Relaxed crystal structures

Na2InGaTe4 (I-42m), relaxed in r2SCAN+rVV10:
{"group": "I-42m", "cell": {"a": 8.214, "c": 7.022}, "sites": [["In", "2a", 0, 0, 0], ["Ga", "2b", 0, 0, 0.5], ["Na", "4c", 0, 0.5, 0], ["Te", "8i", 0.18, 0.18, 0.268]]}

NaLiIn2Te4 (R-3m), relaxed in r2SCAN+rVV10:
{"group": "R-3m", "cell": {"a": 4.244, "c": 43.535}, "sites": [["Na", "3a", 0, 0, 0], ["Li", "3b", 0, 0, 0.5], ["In", "6c", 0, 0, 0.2467], ["Te", "6c", 0, 0, 0.126], ["Te", "6c", 0, 0, 0.3812]]}

Na2BiInTe4 (R-3m), relaxed in r2SCAN+rVV10:
{"group": "R-3m", "cell": {"a": 4.36, "c": 45.118}, "sites": [["In", "3a", 0, 0, 0], ["Bi", "3b", 0, 0, 0.5], ["Na", "6c", 0, 0, 0.2516], ["Te", "6c", 0, 0, 0.1257], ["Te", "6c", 0, 0, 0.3701]]}

RbKTl2Te4 (I422), relaxed in r2SCAN+rVV10:
{"group": "I422", "cell": {"a": 8.71, "c": 7.463}, "sites": [["K", "2a", 0, 0, 0], ["Rb", "2b", 0, 0, 0.5], ["Tl", "4c", 0, 0.5, 0], ["Te", "8j", 0.1801, 0.6801, 0.25]]}

CsRbTl2Te4 (I422), relaxed in r2SCAN+rVV10:
{"group": "I422", "cell": {"a": 8.963, "c": 7.567}, "sites": [["Cs", "2a", 0, 0, 0], ["Rb", "2b", 0, 0, 0.5], ["Tl", "4c", 0, 0.5, 0], ["Te", "8j", 0.1733, 0.6733, 0.25]]}

KNaTl2Te4 (P4/mcc), relaxed in r2SCAN+rVV10:
{"group": "P4/mcc", "cell": {"a": 8.44, "c": 7.32}, "sites": [["Na", "2a", 0, 0, 0.25], ["K", "2c", 0.5, 0.5, 0.25], ["Tl", "4f", 0, 0.5, 0.25], ["Te", "8m", 0.181, 0.3043, 0]]}

K2TlGaTe4 (I-42m), relaxed in r2SCAN+rVV10:
{"group": "I-42m", "cell": {"a": 8.55, "c": 7.232}, "sites": [["Tl", "2a", 0, 0, 0], ["Ga", "2b", 0, 0, 0.5], ["K", "4c", 0, 0.5, 0], ["Te", "8i", 0.1736, 0.1736, 0.2731]]}
